Relaxed structures from a DFT study of O on Si's site at the intrinsic stacking fault on (111) in Si (Fd-3m)

They can include metastable forms, forms that only their symmetry keeps from distorting, and reference structures, such as a clean host or a free molecule. Many lattices were held, and may come from another functional. Learned potentials proposed many of the starting structures, and made any amorphous part.

A periodic cell with the fault and a point defect at one site (1 O and 191 Si atoms), relaxed in r2SCAN:
192
Lattice="11.54 -6.6626 0 0 13.3252 0 0 0 25.1684" pbc="T T T"
Si 5.79 -3.343 0.003
Si 0.017 -0.011 2.336
Si 3.879 -0.012 2.318
Si 7.715 -0.007 2.339
Si 5.789 3.322 2.336
Si 3.864 6.647 2.339
Si 0.018 6.65 2.336
Si 1.949 9.971 2.318
Si 5.81 -3.355 2.369
Si 9.634 -3.344 2.353
Si 1.934 3.313 2.351
Si 9.637 3.331 2.351
Si 7.712 6.654 2.353
Si 1.957 -1.13 3.074
Si 5.797 -1.124 3.123
Si 9.636 -1.119 3.131
Si 0.009 2.201 3.146
Si 3.868 2.205 3.116
Si 7.714 2.214 3.126
Si 1.94 5.537 3.126
Si 5.787 5.539 3.131
Si 9.638 5.554 3.146
Si 0.025 8.872 3.116
Si 3.872 8.866 3.123
Si 7.74 -4.469 3.188
Si 1.971 -1.138 5.412
Si 5.808 -1.132 5.478
Si 9.645 -1.121 5.49
Si 0.021 2.188 5.51
Si 3.888 2.201 5.47
Si 7.727 2.215 5.482
Si 1.945 5.526 5.482
Si 5.793 5.532 5.49
Si 9.655 5.55 5.51
Si 0.038 8.857 5.47
Si 3.884 8.861 5.478
Si 7.773 -4.488 5.575
Si 1.966 1.071 6.213
Si 0.056 11.087 6.212
Si 3.882 -2.241 6.251
Si 7.732 -2.24 6.281
Si 5.808 1.093 6.259
Si 9.652 1.108 6.269
Si 0.02 4.418 6.274
Si 3.866 4.413 6.269
Si 7.724 4.436 6.274
Si 1.958 7.749 6.259
Si 5.806 7.749 6.281
Si 9.715 -5.609 6.454
Si 1.895 0.793 8.538
Si 0.261 11.287 8.537
Si 3.919 -2.263 8.607
Si 7.729 -2.207 8.631
Si 5.805 1.106 8.609
Si 9.695 1.206 8.621
Si 3.802 4.326 8.62
Si 0.01 4.408 8.626
Si 7.727 4.45 8.627
Si 1.945 7.745 8.609
Si 5.775 7.734 8.631
O 0.769 -0.444 8.802
Si 9.692 -5.596 8.893
Si 5.817 -3.359 9.411
Si 3.907 -0.049 9.396
Si 7.75 0.047 9.405
Si 1.844 3.122 9.381
Si 5.791 3.321 9.403
Si 9.758 3.504 9.381
Si 0.02 6.65 9.403
Si 3.834 6.589 9.405
Si 1.996 9.966 9.396
Si 9.628 -3.326 9.46
Si 7.694 6.65 9.461
Si 11.319 -6.533 11.586
Si 1.881 3.332 11.746
Si 9.596 3.368 11.746
Si 5.742 -3.315 11.781
Si 9.565 -3.274 11.818
Si 3.784 0.014 11.758
Si 7.647 0.044 11.773
Si 11.504 0.017 11.772
Si 5.738 3.354 11.772
Si 3.785 6.681 11.774
Si 7.617 6.68 11.818
Si 1.881 10.042 11.758
Si 1.796 1.103 12.464
Si 11.484 4.558 12.463
Si 9.515 -5.494 12.611
Si 3.813 -2.201 12.558
Si 7.643 -2.17 12.58
Si 11.515 -2.201 12.572
Si 5.707 1.138 12.561
Si 9.582 1.145 12.55
Si 3.801 4.454 12.55
Si 7.664 4.453 12.572
Si 1.868 7.815 12.561
Si 5.7 7.791 12.58
Si 3.821 -2.205 14.929
Si 7.66 -2.193 14.948
Si 11.517 -2.201 14.941
Si 1.862 1.112 14.872
Si 5.733 1.128 14.933
Si 9.59 1.136 14.925
Si 3.812 4.453 14.925
Si 7.665 4.453 14.942
Si 11.508 4.495 14.872
Si 1.89 7.797 14.933
Si 5.729 7.788 14.948
Si 9.572 -5.526 14.972
Si 11.504 -6.641 15.724
Si 5.741 -3.314 15.731
Si 9.588 -3.301 15.736
Si 3.799 0.02 15.698
Si 7.665 0.029 15.725
Si 11.51 0.021 15.723
Si 1.894 3.328 15.703
Si 5.737 3.348 15.723
Si 9.605 3.36 15.703
Si 3.808 6.674 15.725
Si 7.653 6.674 15.736
Si 1.882 10.027 15.698
Si 11.52 -6.651 18.08
Si 5.749 -3.319 18.082
Si 9.596 -3.313 18.088
Si 3.817 0.014 18.061
Si 7.674 0.018 18.079
Si 11.519 0.014 18.078
Si 1.903 3.331 18.064
Si 5.748 3.344 18.078
Si 9.607 3.349 18.064
Si 3.821 6.671 18.079
Si 7.667 6.672 18.088
Si 1.896 10.013 18.061
Si 7.674 -4.43 18.868
Si 11.521 -4.431 18.864
Si 1.905 -1.099 18.865
Si 5.747 -1.094 18.854
Si 9.597 -1.093 18.871
Si 3.827 2.229 18.861
Si 7.681 2.24 18.856
Si 11.524 2.235 18.861
Si 1.901 5.554 18.856
Si 5.745 5.561 18.871
Si 9.598 5.564 18.864
Si 3.821 8.896 18.854
Si 7.684 -4.437 21.224
Si 11.532 -4.439 21.221
Si 1.92 -1.109 21.224
Si 5.762 -1.104 21.214
Si 9.609 -1.103 21.227
Si 3.839 2.223 21.218
Si 7.691 2.231 21.215
Si 11.535 2.227 21.218
Si 1.913 5.549 21.214
Si 5.759 5.555 21.227
Si 9.61 5.557 21.221
Si 3.837 8.887 21.214
Si 9.61 -5.548 22.009
Si 3.847 -2.221 22.009
Si 7.686 -2.216 22.008
Si 11.532 -2.22 22.011
Si 1.918 1.113 22.007
Si 5.77 1.117 21.998
Si 9.613 1.119 22.009
Si 3.837 4.441 22.009
Si 7.689 4.448 22.011
Si 11.535 4.445 22.007
Si 1.918 7.77 21.998
Si 5.762 7.777 22.009
Si 9.62 -5.555 24.366
Si 3.864 -2.231 24.369
Si 7.7 -2.224 24.368
Si 1.93 1.105 24.364
Si 5.783 1.11 24.354
Si 9.624 1.113 24.367
Si 0.003 4.435 24.369
Si 3.848 4.434 24.367
Si 7.701 4.442 24.369
Si 1.93 7.762 24.354
Si 5.775 7.768 24.368
Si 0.007 11.101 24.364
Si 0.006 -0.003 25.149
Si 3.863 -0.004 25.136
Si 7.703 -0.002 25.15
Si 5.778 3.328 25.148
Si 0.007 6.657 25.148
Si 1.935 9.981 25.136
Si 9.621 -3.337 25.16
Si 1.926 3.322 25.159
Si 9.626 3.333 25.16
Si 3.853 6.655 25.15
Si 7.7 6.661 25.16

A periodic cell with the fault and a point defect at one site (1 O and 191 Si atoms), relaxed in r2SCAN:
192
Lattice="11.54 -6.6626 0 0 13.3252 0 0 0 25.1684" pbc="T T T"
Si 5.772 -3.332 2.335
Si 9.613 -3.33 2.323
Si -0.001 0 2.317
Si 3.847 0 2.317
Si 7.695 -0.002 2.336
Si 1.923 3.332 2.317
Si 5.773 3.333 2.324
Si 9.614 3.33 2.335
Si 0.001 6.664 2.335
Si 3.846 6.665 2.336
Si 7.692 6.661 2.335
Si 1.923 9.99 2.324
Si 7.697 -4.443 3.121
Si 1.923 -1.111 3.093
Si 5.767 -1.109 3.114
Si 9.62 -1.113 3.121
Si 0 2.221 3.092
Si 3.846 2.221 3.094
Si 7.69 2.219 3.122
Si 1.924 5.549 3.114
Si 5.767 5.55 3.121
Si 9.619 5.553 3.114
Si 0.001 8.887 3.121
Si 3.846 8.887 3.121
Si 1.923 -1.081 5.442
Si 0.025 2.206 5.441
Si 3.819 2.205 5.444
Si 7.7 -4.445 5.481
Si 5.761 -1.105 5.471
Si 9.623 -1.116 5.482
Si 7.686 2.218 5.482
Si 1.924 5.541 5.471
Si 5.764 5.547 5.482
Si 9.626 5.557 5.471
Si 0.001 8.89 5.481
Si 3.845 8.891 5.482
Si 9.643 -5.543 6.248
Si 3.826 -2.201 6.249
Si 7.687 -2.217 6.249
Si 1.921 1.109 6.235
Si 5.743 1.12 6.249
Si 0.006 4.414 6.249
Si 3.842 4.413 6.249
Si 7.701 4.446 6.249
Si 1.924 7.765 6.249
Si 0.022 11.122 6.248
Si 9.617 1.11 6.258
Si 5.77 7.773 6.258
Si 9.755 -5.532 8.603
Si 7.673 -2.209 8.6
Si 3.761 -2.11 8.604
Si 5.635 1.131 8.605
Si 9.618 1.11 8.611
Si 0.054 4.312 8.604
Si 3.798 4.314 8.604
Si 7.716 4.455 8.6
Si 1.924 7.749 8.6
Si 5.771 7.774 8.611
Si 0.086 11.214 8.603
O 1.933 1.115 9.255
Si 5.714 -3.275 9.385
Si 9.604 -3.323 9.39
Si 7.619 0.021 9.385
Si 0.269 0.155 9.412
Si 3.584 0.156 9.418
Si 1.928 3.025 9.417
Si 5.787 3.341 9.392
Si 9.675 3.386 9.385
Si 0.021 6.586 9.385
Si 3.828 6.587 9.385
Si 7.77 6.685 9.385
Si 1.924 9.978 9.391
Si 5.762 -3.321 11.756
Si 9.614 -3.329 11.761
Si 0.034 0.02 11.771
Si 3.816 0.019 11.775
Si 7.682 0.003 11.755
Si 1.925 3.295 11.775
Si 5.775 3.334 11.763
Si 9.627 3.341 11.755
Si 0.005 6.65 11.756
Si 3.844 6.651 11.755
Si 7.707 6.666 11.755
Si 1.924 9.99 11.762
Si 9.627 -5.55 12.55
Si 9.617 1.111 12.536
Si 5.771 7.773 12.536
Si 0.007 11.112 12.55
Si 3.84 -2.214 12.551
Si 7.689 -2.218 12.551
Si 1.925 1.111 12.647
Si 5.762 1.113 12.552
Si 0.003 4.433 12.551
Si 3.845 4.433 12.552
Si 7.699 4.445 12.551
Si 1.924 7.767 12.551
Si 9.622 -5.552 14.926
Si 3.844 -2.217 14.927
Si 7.692 -2.22 14.924
Si 5.766 1.111 14.927
Si 9.617 1.111 14.914
Si 0.002 4.438 14.927
Si 3.845 4.438 14.927
Si 7.695 4.443 14.924
Si 1.924 7.772 14.924
Si 5.77 7.773 14.914
Si 0.002 11.109 14.926
Si 1.924 1.111 14.995
Si 5.769 -3.332 15.711
Si 9.616 -3.331 15.715
Si 3.854 -0.004 15.739
Si 7.694 0.002 15.711
Si 1.924 3.34 15.738
Si 5.771 3.332 15.716
Si 9.618 3.331 15.711
Si -0.001 6.662 15.711
Si 3.848 6.662 15.711
Si 7.694 6.664 15.71
Si 11.533 6.659 15.738
Si 1.923 9.994 15.715
Si 5.769 -3.332 18.067
Si 9.615 -3.331 18.071
Si 3.851 -0.003 18.087
Si 7.693 0.001 18.068
Si 11.539 0 18.067
Si 1.923 3.337 18.087
Si 5.771 3.332 18.071
Si 9.617 3.331 18.067
Si 3.847 6.663 18.067
Si 7.693 6.664 18.067
Si 11.535 6.66 18.087
Si 1.923 9.993 18.071
Si 7.692 -4.442 18.855
Si 11.538 -4.44 18.862
Si 5.775 -1.113 18.861
Si 9.616 -1.109 18.855
Si 3.849 2.222 18.862
Si 7.695 2.221 18.855
Si 9.612 5.55 18.861
Si 1.923 5.558 18.861
Si 5.771 5.554 18.855
Si -0.001 8.883 18.855
Si 3.847 8.883 18.855
Si 1.923 12.213 18.862
Si 7.691 -4.441 21.212
Si 11.537 -4.441 21.217
Si 5.772 -1.111 21.215
Si 9.615 -1.109 21.212
Si 3.848 2.222 21.217
Si 7.694 2.221 21.212
Si 1.923 5.555 21.215
Si 5.771 5.554 21.212
Si 9.614 5.551 21.215
Si -0.001 8.882 21.212
Si 3.846 8.882 21.212
Si 1.923 12.213 21.217
Si 7.693 -2.221 21.999
Si 11.538 -2.218 21.999
Si 1.923 1.111 21.998
Si 5.773 1.111 21.999
Si 9.616 1.111 22
Si 3.848 4.445 21.999
Si 7.693 4.442 22
Si 11.538 4.439 21.999
Si 1.923 7.774 22
Si 5.769 7.773 22
Si 9.613 7.773 21.999
Si 3.848 11.102 21.999
Si 7.691 -2.219 24.354
Si 11.537 -2.218 24.355
Si 1.923 1.111 24.353
Si 5.773 1.111 24.355
Si 9.616 1.11 24.358
Si 3.849 4.445 24.355
Si 7.695 4.443 24.355
Si 11.538 4.438 24.355
Si 1.923 7.771 24.354
Si 5.77 7.773 24.358
Si 9.613 7.774 24.355
Si 3.847 11.101 24.355
Si 5.771 -3.332 25.145
Si 9.613 -3.329 25.137
Si 3.849 -0.001 25.133
Si 7.695 0 25.145
Si 1.923 3.334 25.132
Si 5.773 3.333 25.138
Si 9.615 3.33 25.145
Si 0 6.664 25.145
Si 3.847 6.664 25.146
Si 7.692 6.662 25.145
Si 11.537 6.661 25.133
Si 1.923 9.99 25.138

A periodic cell with the fault and a point defect at one site (1 O and 191 Si atoms), relaxed in r2SCAN:
192
Lattice="11.54 -6.6626 0 0 13.3252 0 0 0 25.1684" pbc="T T T"
Si 9.637 -3.338 0.019
Si 0.008 0.005 -0.001
Si 1.927 10.015 0.019
Si 5.784 -3.329 2.345
Si 7.705 0.001 2.341
Si 9.629 3.339 2.338
Si 0.009 6.673 2.345
Si 3.854 6.671 2.341
Si 7.706 6.669 2.338
Si 9.655 -3.344 2.391
Si 0.015 0.008 2.363
Si 3.851 0.005 2.356
Si 1.931 3.332 2.356
Si 5.778 3.336 2.355
Si 1.932 10.032 2.39
Si 7.708 -4.44 3.136
Si 5.78 -1.106 3.126
Si 9.63 -1.108 3.132
Si 3.85 2.222 3.139
Si 7.71 2.225 3.123
Si 1.932 5.558 3.126
Si 5.782 5.564 3.123
Si 9.627 5.558 3.131
Si 0.009 8.895 3.136
Si 3.856 8.893 3.131
Si 1.931 -1.058 3.212
Si 0.05 2.201 3.213
Si 7.715 -4.438 5.491
Si 5.777 -1.103 5.479
Si 9.624 -1.105 5.483
Si 3.879 2.238 5.5
Si 7.726 2.231 5.475
Si 1.934 5.554 5.479
Si 5.795 5.574 5.475
Si 9.634 5.562 5.485
Si 0.015 8.9 5.49
Si 3.856 8.886 5.483
Si 1.937 -1.036 5.611
Si 0.073 2.193 5.613
Si 5.805 1.125 6.248
Si 3.877 4.463 6.248
Si 9.632 -5.554 6.298
Si 3.854 -2.218 6.264
Si 7.698 -2.216 6.261
Si 9.636 1.112 6.272
Si 0.007 4.445 6.264
Si 7.711 4.451 6.263
Si 1.931 7.774 6.261
Si 5.782 7.787 6.272
Si 0.007 11.118 6.298
Si 2.049 1.18 6.538
O 2.503 1.439 8.352
Si 7.673 -2.239 8.611
Si 3.759 -2.118 8.602
Si 5.747 1.126 8.592
Si 9.606 1.055 8.622
Si 0.045 4.313 8.603
Si 3.848 4.411 8.592
Si 7.702 4.446 8.614
Si 11.501 4.457 8.645
Si 9.608 7.732 8.645
Si 1.897 7.765 8.611
Si 5.716 7.791 8.622
Si 3.676 0.2 9.244
Si 2.01 3.081 9.247
Si 9.6 -3.366 9.393
Si 5.704 -3.279 9.399
Si 7.652 -0.027 9.4
Si 5.783 3.339 9.385
Si 9.608 3.294 9.409
Si 0.013 6.579 9.399
Si 3.802 6.639 9.4
Si 7.656 6.673 9.41
Si 11.533 6.66 9.417
Si 1.885 9.997 9.393
Si 3.756 0.038 11.658
Si 1.91 3.234 11.659
Si 9.589 -3.347 11.762
Si 7.653 -0.016 11.766
Si 11.52 -0.027 11.764
Si 5.761 3.326 11.755
Si 9.596 3.311 11.775
Si 3.812 6.636 11.766
Si 11.49 6.634 11.754
Si 7.665 6.655 11.775
Si 1.896 9.979 11.762
Si 5.736 9.991 11.764
Si 3.81 -2.194 12.505
Si 5.71 1.098 12.514
Si 0.003 4.397 12.506
Si 3.806 4.396 12.514
Si 7.667 -2.235 12.558
Si 1.861 1.075 12.584
Si 9.587 1.086 12.556
Si 7.676 4.432 12.565
Si 11.516 4.424 12.567
Si 1.898 7.758 12.558
Si 5.733 7.76 12.556
Si 9.589 7.762 12.567
Si 7.676 -2.233 14.929
Si 11.537 -2.246 14.897
Si 1.904 1.099 14.95
Si 5.737 1.098 14.902
Si 9.597 1.094 14.93
Si 3.819 4.421 14.902
Si 7.674 4.431 14.935
Si 11.52 4.429 14.937
Si 1.904 7.765 14.929
Si 5.745 7.765 14.93
Si 9.595 7.764 14.937
Si 3.823 11.115 14.897
Si 9.607 -3.338 15.714
Si 3.83 -0.008 15.726
Si 7.666 -0.009 15.71
Si 11.524 -0.022 15.707
Si 1.907 3.321 15.726
Si 5.745 3.318 15.705
Si 9.598 3.317 15.724
Si 3.825 6.644 15.71
Si 7.671 6.654 15.724
Si 11.517 6.65 15.729
Si 1.912 9.99 15.713
Si 5.743 9.992 15.707
Si 9.608 -3.334 18.072
Si 3.837 -0.008 18.083
Si 7.675 -0.005 18.071
Si 11.528 -0.012 18.069
Si 1.911 3.328 18.083
Si 5.754 3.323 18.067
Si 9.603 3.323 18.08
Si 3.832 6.651 18.071
Si 7.679 6.656 18.08
Si 11.526 6.655 18.084
Si 1.916 9.989 18.072
Si 5.753 9.991 18.069
Si 11.528 -4.446 18.866
Si 5.76 -1.118 18.872
Si 9.603 -1.114 18.861
Si 3.835 2.215 18.866
Si 7.678 2.215 18.862
Si 11.532 2.213 18.857
Si 1.911 5.549 18.872
Si 5.756 5.543 18.862
Si 9.603 5.545 18.87
Si 3.836 8.874 18.861
Si 7.682 8.882 18.857
Si 1.913 12.208 18.866
Si 11.536 -4.442 21.224
Si 5.769 -1.116 21.233
Si 9.611 -1.112 21.221
Si 3.842 2.219 21.225
Si 7.685 2.218 21.222
Si 11.537 2.22 21.219
Si 5.763 5.548 21.222
Si 9.611 5.55 21.229
Si 1.918 5.555 21.233
Si 3.842 8.881 21.221
Si 7.69 8.883 21.219
Si 1.92 12.212 21.224
Si 9.614 -5.552 22.013
Si 7.697 -2.226 22.021
Si 11.535 -2.222 22.015
Si 1.919 1.109 22.012
Si 5.765 1.108 22.016
Si 9.613 1.11 22.006
Si 3.841 4.439 22.016
Si 7.687 4.439 22.012
Si 11.539 4.441 22.013
Si 1.919 7.78 22.021
Si 5.767 7.771 22.006
Si 3.843 11.101 22.014
Si 9.624 -5.55 24.374
Si 3.85 -2.219 24.374
Si 7.709 -2.227 24.385
Si 1.926 1.112 24.37
Si 5.77 1.11 24.375
Si 9.62 1.113 24.365
Si 0.003 4.444 24.375
Si 3.846 4.442 24.375
Si 7.693 4.442 24.37
Si 1.926 7.79 24.384
Si 5.774 7.775 24.365
Si 0.006 11.11 24.374
Si 5.776 -3.331 25.157
Si 3.846 0.001 25.163
Si 7.699 0 25.154
Si 1.923 3.33 25.164
Si 5.77 3.332 25.163
Si 9.622 3.335 25.152
Si 0.004 6.668 25.157
Si 3.85 6.668 25.154
Si 7.699 6.665 25.152

A periodic cell with the fault and a point defect at one site (1 O and 191 Si atoms), relaxed in r2SCAN:
192
Lattice="11.54 -6.6626 0 0 13.3252 0 0 0 25.1684" pbc="T T T"
Si 1.923 10.035 0.03
Si 5.772 -3.308 2.347
Si 9.614 -3.297 2.334
Si 7.681 0.029 2.332
Si 1.923 3.361 2.327
Si 5.773 3.366 2.334
Si 9.614 3.354 2.347
Si 0 6.699 2.338
Si 3.846 6.699 2.338
Si 7.705 6.692 2.332
Si 0.006 0.027 2.356
Si 3.839 0.027 2.356
Si 1.923 10.071 2.406
Si 7.701 -4.417 3.13
Si 5.765 -1.086 3.131
Si 9.608 -1.071 3.109
Si 7.685 2.246 3.131
Si 0 2.254 3.108
Si 3.847 2.254 3.107
Si 1.923 5.581 3.113
Si 5.778 5.592 3.109
Si 9.621 5.576 3.13
Si 0.002 8.918 3.138
Si 3.844 8.919 3.138
Si 1.923 -1.017 3.248
Si 7.709 -4.412 5.49
Si 11.516 -4.376 5.457
Si 5.758 -1.086 5.487
Si 9.592 -1.048 5.457
Si 3.87 2.288 5.456
Si 7.677 2.251 5.491
Si 1.923 5.581 5.465
Si 5.794 5.614 5.458
Si 9.628 5.576 5.486
Si 0.006 8.929 5.492
Si 3.84 8.929 5.492
Si 1.923 -0.932 5.663
Si 11.503 -2.157 6.225
Si 3.883 4.505 6.226
Si 9.637 -5.531 6.275
Si 3.831 -2.175 6.293
Si 7.691 -2.189 6.259
Si 5.749 1.132 6.274
Si 9.609 1.158 6.266
Si 7.696 4.473 6.26
Si 1.923 7.795 6.258
Si 5.778 7.821 6.266
Si 0.016 11.15 6.293
Si 1.924 1.401 6.416
O 1.926 1.95 8.012
Si 9.761 -5.59 8.628
Si 7.687 -2.241 8.611
Si 11.509 -2.21 8.572
Si 5.627 1.073 8.628
Si 9.576 1.091 8.618
Si 7.701 4.42 8.612
Si 3.877 4.454 8.572
Si 1.923 7.738 8.608
Si 5.813 7.757 8.618
Si 0.011 11.066 8.64
Si 3.836 11.065 8.639
Si 1.923 3.255 9.085
Si 9.624 -3.36 9.388
Si 7.621 -0.021 9.4
Si 11.523 -0.015 9.4
Si 5.763 3.304 9.389
Si 9.611 3.305 9.418
Si 3.863 6.65 9.399
Si 7.767 6.641 9.4
Si 1.923 9.934 9.411
Si 5.776 9.969 9.419
Si 0.163 -0.085 9.46
Si 3.688 -0.087 9.462
Si 1.924 3.194 11.566
Si 9.618 -3.364 11.757
Si 3.836 -0.069 11.794
Si 7.678 -0.04 11.768
Si 5.769 3.299 11.758
Si 9.615 3.285 11.783
Si 0.002 6.61 11.765
Si 3.845 6.61 11.765
Si 7.709 6.622 11.768
Si 1.923 9.94 11.78
Si 5.773 9.947 11.783
Si 0.011 13.256 11.792
Si 0.044 4.363 12.488
Si 3.802 4.363 12.488
Si 7.694 -2.26 12.566
Si 1.923 1.06 12.581
Si 5.759 1.078 12.557
Si 9.612 1.058 12.561
Si 7.693 4.403 12.565
Si 1.924 7.723 12.562
Si 5.775 7.721 12.561
Si 9.628 7.74 12.557
Si 0.002 11.045 12.585
Si 3.844 11.045 12.585
Si 7.696 -2.249 14.936
Si 1.924 1.094 14.947
Si 5.767 1.084 14.932
Si 9.616 1.078 14.934
Si 0.019 4.4 14.884
Si 3.829 4.4 14.884
Si 7.691 4.413 14.936
Si 1.924 7.743 14.934
Si 5.771 7.741 14.934
Si 9.62 7.747 14.931
Si 0.003 11.072 14.952
Si 3.844 11.071 14.952
Si 9.631 -3.353 15.709
Si 3.846 -0.026 15.729
Si 7.691 -0.027 15.724
Si 1.924 3.311 15.729
Si 5.757 3.309 15.709
Si 9.614 3.301 15.729
Si 0.002 6.621 15.706
Si 3.846 6.621 15.706
Si 7.697 6.636 15.724
Si 1.924 9.961 15.739
Si 5.774 9.963 15.729
Si 0.001 13.299 15.729
Si 9.624 -3.343 18.069
Si 3.846 -0.014 18.083
Si 7.691 -0.015 18.079
Si 1.924 3.324 18.084
Si 5.763 3.32 18.069
Si 9.615 3.314 18.083
Si 0 6.641 18.068
Si 3.847 6.641 18.068
Si 7.697 6.648 18.079
Si 1.924 9.975 18.089
Si 5.772 9.977 18.083
Si 0.001 13.311 18.083
Si 5.769 -1.125 18.869
Si 9.617 -1.123 18.862
Si 0.002 2.21 18.865
Si 3.845 2.21 18.865
Si 7.687 2.209 18.861
Si 11.539 2.201 18.864
Si 1.924 5.545 18.871
Si 5.771 5.54 18.862
Si 9.619 5.538 18.869
Si 3.849 8.864 18.864
Si 7.701 8.872 18.862
Si 1.924 12.2 18.869
Si 7.699 -4.441 21.221
Si 5.767 -1.111 21.226
Si 9.616 -1.109 21.219
Si 0.002 2.223 21.222
Si 3.845 2.223 21.222
Si 7.688 2.221 21.22
Si 1.924 5.562 21.23
Si 5.771 5.553 21.22
Si 9.62 5.552 21.226
Si -0.001 8.881 21.223
Si 3.848 8.881 21.223
Si 1.923 12.213 21.226
Si 9.622 -5.55 22.011
Si 7.693 -2.219 22.007
Si 1.924 1.112 22.01
Si 5.765 1.113 22.011
Si 9.613 1.113 22.007
Si 0 4.447 22.007
Si 3.847 4.447 22.008
Si 7.694 4.444 22.007
Si 1.924 7.786 22.025
Si 5.774 7.776 22.007
Si 0.002 11.103 22.014
Si 3.846 11.103 22.014
Si 9.624 -5.537 24.368
Si 3.845 -2.207 24.375
Si 7.691 -2.206 24.364
Si 1.923 1.124 24.366
Si 5.762 1.126 24.368
Si 9.613 1.126 24.364
Si 0 4.462 24.363
Si 3.847 4.461 24.363
Si 7.696 4.457 24.364
Si 1.924 7.809 24.388
Si 5.774 7.789 24.364
Si 0.001 11.118 24.375
Si 9.617 -3.312 25.148
Si 7.687 0.018 25.147
Si 1.923 3.349 25.142
Si 5.771 3.351 25.148
Si 7.7 6.681 25.147
Si 5.771 -3.317 25.157
Si 0.006 0.013 25.163
Si 3.841 0.014 25.163
Si 9.615 3.346 25.157
Si 0 6.685 25.151
Si 3.847 6.685 25.151
